Relaxed surfaces of KSnBr2F (P21/m)

Miller indices refer to the conventional cell with roughly a = 8.0 Å, b = 4.3 Å, c = 9.2 Å, beta = 108.8°. A slab's termination, or an adsorbate's site, needn't be the most stable one. Unless it was free, the lattice is the bulk crystal's, which may come from another functional.

A (001) slab (8 Br, 4 F, 4 K and 4 Sn atoms), relaxed in r2SCAN+rVV10:
20
Lattice="4.2924 0 0 0 7.8949 0 0 0 29.7697" pbc="T T F"
Br 3.219 1.463 7.958
Sn 1.073 7.337 8.183
Br 3.219 5.507 9.174
F 1.073 0.14 10.115
K 1.073 2.942 10.062
F 3.219 2.554 11.615
K 3.219 7.671 11.694
Br 1.073 5.139 12.494
Sn 3.219 3.31 13.528
Br 1.073 1.322 13.848
Br 3.219 6.572 15.921
Sn 1.073 4.585 16.242
Br 3.219 2.756 17.276
K 1.073 0.224 18.076
F 1.073 5.341 18.154
K 3.219 4.953 19.708
F 3.219 7.755 19.654
Br 1.073 2.387 20.596
Sn 3.219 0.558 21.587
Br 1.073 6.432 21.812

A (102) slab (16 Br, 8 F, 8 K and 8 Sn atoms), relaxed in r2SCAN+rVV10:
40
Lattice="4.2924 0 0 0 20.171 0 0 0 31.4704" pbc="T T F"
Sn 1.073 1.506 8.171
Br 3.219 3.582 8.538
Br 3.219 19.74 8.681
F 1.073 1.697 10.233
K 1.073 4.443 10.886
Sn 1.073 9.295 11.137
Br 3.219 7.239 11.27
K 3.219 0.956 11.533
Br 3.219 11.238 11.761
F 3.219 3.56 12.273
F 1.073 9.158 13.198
Sn 1.073 16.538 13.821
Br 1.073 1.583 13.982
Br 1.073 5.631 13.987
K 1.073 11.747 14.244
Br 3.219 14.501 14.178
Sn 3.219 3.618 14.32
Br 3.219 18.545 14.27
K 3.219 8.238 14.527
F 3.219 10.832 15.597
F 1.073 16.574 15.873
K 1.073 19.168 16.943
Sn 1.073 3.617 17.151
Br 1.073 8.861 17.2
K 3.219 15.659 17.226
Br 1.073 12.906 17.292
Br 3.219 1.604 17.484
Br 3.219 5.652 17.489
Sn 3.219 10.869 17.65
F 3.219 18.248 18.272
F 1.073 3.675 19.198
Br 1.073 16.168 19.709
K 1.073 6.279 19.937
Br 1.073 20.167 20.2
Sn 3.219 18.111 20.334
K 3.219 2.792 20.584
F 3.219 5.538 21.237
Br 1.073 7.667 22.789
Br 1.073 3.653 22.932
Sn 3.219 5.73 23.3

A (10-2) slab (12 Br, 6 F, 6 K and 6 Sn atoms), relaxed in r2SCAN+rVV10:
30
Lattice="4.2924 0 0 0 15.3828 0 0 0 29.136" pbc="T T F"
Br 1.073 6.211 7.993
K 3.219 8.435 9.157
Sn 3.219 4.589 9.29
Br 3.219 11.575 9.695
F 1.073 9.033 10.486
F 3.219 6.191 10.577
Br 1.073 3.608 11.068
Sn 1.073 10.81 11.552
Br 1.073 14.905 11.989
K 1.073 6.818 12.185
Br 3.219 9.314 13.001
K 3.219 1.888 13.109
Sn 3.219 13.32 13.235
Br 3.219 5.016 14.072
F 3.219 14.934 14.521
F 1.073 2.391 14.615
Br 1.073 12.309 15.064
Sn 1.073 4.005 15.901
K 1.073 0.054 16.027
Br 1.073 8.011 16.135
K 3.219 10.506 16.951
Br 3.219 2.419 17.147
Sn 3.219 6.515 17.584
Br 3.219 13.717 18.068
F 1.073 11.134 18.559
F 3.219 8.292 18.65
Br 1.073 5.75 19.441
Sn 1.073 12.736 19.846
K 1.073 8.89 19.979
Br 3.219 11.114 21.143

A (102) slab (16 Br, 8 F, 8 K and 8 Sn atoms), relaxed in r2SCAN+rVV10:
40
Lattice="4.2924 0 0 0 20.171 0 0 0 28.5277" pbc="T T F"
Sn 1.073 2.483 7.8
Br 3.219 0.345 7.867
K 1.073 17.974 8.178
Br 3.219 4.358 8.45
F 3.219 17.119 9.166
F 1.073 2.236 9.824
Br 1.073 14.88 10.323
Sn 1.073 9.548 10.986
K 1.073 4.769 11.073
Br 3.219 7.439 11.116
K 3.219 1.203 11.167
Sn 3.219 16.578 11.153
Br 1.073 18.814 11.221
Br 3.219 11.439 11.644
F 3.219 3.744 12.276
F 1.073 9.335 13.029
Br 1.073 1.687 13.747
Br 1.073 5.706 14.168
K 1.073 11.838 14.232
Sn 1.073 16.583 14.187
Sn 3.219 3.588 14.341
K 3.219 8.333 14.295
Br 3.219 14.465 14.36
Br 3.219 18.484 14.781
F 3.219 10.836 15.499
F 1.073 16.427 16.251
Br 1.073 8.732 16.884
Br 3.219 1.357 17.306
Sn 1.073 3.593 17.375
Br 1.073 12.732 17.411
K 1.073 18.968 17.361
Sn 3.219 10.623 17.542
K 3.219 15.402 17.455
Br 3.219 5.291 18.205
F 3.219 17.935 18.704
F 1.073 3.052 19.361
Br 1.073 15.813 20.078
K 3.219 2.197 20.349
Sn 3.219 17.688 20.728
Br 1.073 19.826 20.66

A (001) slab (12 Br, 6 F, 6 K and 6 Sn atoms), relaxed in r2SCAN+rVV10 with the first 12 atoms held:
30
Lattice="4.2924 0 0 0 7.8949 0 0 0 37.8423" pbc="T T F"
Br 1.073 1.285 13.917
Br 3.219 6.61 15.853
Sn 1.073 4.618 16.254
Br 3.219 2.763 17.267
K 1.073 0.239 18.049
F 1.073 5.39 18.202
F 3.219 7.705 19.64
K 3.219 4.961 19.794
Br 1.073 2.437 20.575
Sn 3.219 0.581 21.588
Br 1.073 6.485 21.99
Br 3.219 3.914 23.925
Br 3.219 1.423 7.995
Sn 1.073 7.297 8.222
Br 3.219 5.467 9.207
K 1.073 2.897 10.098
F 1.073 0.098 10.157
F 3.219 2.497 11.661
K 3.219 7.629 11.745
Br 1.073 5.094 12.528
Sn 3.219 3.266 13.568
Sn 1.073 1.933 24.274
Br 3.219 0.105 25.314
K 1.073 5.466 26.097
F 1.073 2.702 26.181
K 3.219 2.302 27.744
F 3.219 5.101 27.685
Br 1.073 7.627 28.635
Sn 3.219 5.798 29.62
Br 1.073 3.776 29.847
